Relaxed structures: Fm-3m PbS(110) on Immm RbO(001)

1 cell of PbS(110) on 1 of RbO(001), with [1-10] along [100]; the film is strained by +0.1% and −1.5% in the plane and +1.1% along its normal. The learned potential PET-MAD placed the film on the substrate, for up to three pairs of terminations. DFT then relaxed up to 6 Å on each side of the interface, with the rest of the substrate held and the rest of the film rigid, and the same atoms of each slab alone.

The interface (12 O, 11 Pb, 12 Rb and 11 S atoms), relaxed in r2SCAN+rVV10:
46
Lattice="4.14 0 0 0 5.951 0 0 0 57.6" pbc="T T F"
Rb 4.13 5.941 6.686
O 2.062 0.753 8.263
O 2.061 5.193 8.267
Rb 2.069 2.973 9.886
Rb 4.135 0 9.995
O 4.136 2.219 11.691
O 4.139 3.724 11.688
Rb 2.07 2.975 13.399
Rb 0 0 13.463
O 2.07 0.758 15.187
O 2.07 5.193 15.187
Rb 0 0 16.911
Rb 2.07 2.975 16.975
O 0 2.218 18.7
O 0 3.733 18.7
Rb 2.07 2.975 20.424
Rb 0 0 20.488
O 2.071 0.743 22.189
O 2.071 5.206 22.192
Rb 2.081 2.966 23.868
Rb 0.004 0.012 24.039
O 0.012 3.727 25.521
O 0.012 2.261 25.601
Rb 2.083 3.131 27.236
Pb 0.014 0.557 29.77
S 0.014 3.834 29.872
S 2.084 0.755 31.638
Pb 2.084 3.707 31.8
S 0.015 3.915 34.049
Pb 0.015 0.753 34.055
S 2.085 0.833 36.108
Pb 2.085 3.808 36.108
Pb 0.015 0.833 38.233
S 0.015 3.808 38.233
S 2.085 0.833 40.357
Pb 2.085 3.808 40.357
Pb 0.015 0.833 42.482
S 0.015 3.808 42.482
S 2.085 0.833 44.607
Pb 2.085 3.808 44.607
Pb 0.013 0.916 46.647
S 0.017 3.699 46.621
S 2.084 0.874 49.048
Pb 2.084 3.859 48.977
S 0.014 3.728 50.84
Pb 0.015 1.06 50.913

The slab of Immm RbO(001) alone (12 O and 12 Rb atoms), relaxed in r2SCAN+rVV10:
24
Lattice="4.14 0 0 0 5.951 0 0 0 33.6" pbc="T T F"
Rb 4.13 5.941 6.54
O 2.062 0.753 8.117
O 2.061 5.193 8.121
Rb 2.069 2.973 9.74
Rb 4.135 0 9.849
O 4.136 2.219 11.545
O 4.139 3.724 11.542
Rb 0 0 13.317
Rb 2.07 2.975 13.253
O 2.07 0.758 15.041
O 2.07 5.193 15.041
Rb 0 0 16.765
Rb 2.07 2.975 16.829
O 0 2.218 18.553
O 0 3.733 18.553
Rb 0 0 20.342
Rb 2.07 2.975 20.278
O 2.071 0.747 22.06
O 2.071 5.2 22.057
Rb 2.077 2.973 23.726
Rb 0.002 5.946 23.873
O 0.008 2.218 25.491
O 0.008 3.72 25.497
Rb 2.079 2.961 27.022

The strained slab of Fm-3m PbS(110) alone (11 Pb and 11 S atoms), relaxed in r2SCAN+rVV10:
22
Lattice="4.14 0 0 0 5.951 0 0 0 34.56" pbc="T T F"
Pb 0.017 0.543 6.744
S 0.017 3.827 6.796
S 2.087 0.73 8.6
Pb 2.088 3.682 8.661
Pb 0.017 0.709 10.991
S 0.018 3.909 11.005
S 2.087 0.799 13.033
Pb 2.087 3.774 13.033
Pb 0.017 0.799 15.157
S 0.017 3.774 15.157
S 2.087 0.799 17.282
Pb 2.087 3.774 17.282
Pb 0.017 0.799 19.407
S 0.017 3.774 19.407
S 2.087 0.799 21.532
Pb 2.087 3.774 21.532
S 0.019 3.665 23.546
Pb 0.015 0.882 23.572
Pb 2.087 3.825 25.902
S 2.087 0.84 25.973
Pb 0.018 1.026 27.838
S 0.016 3.695 27.765
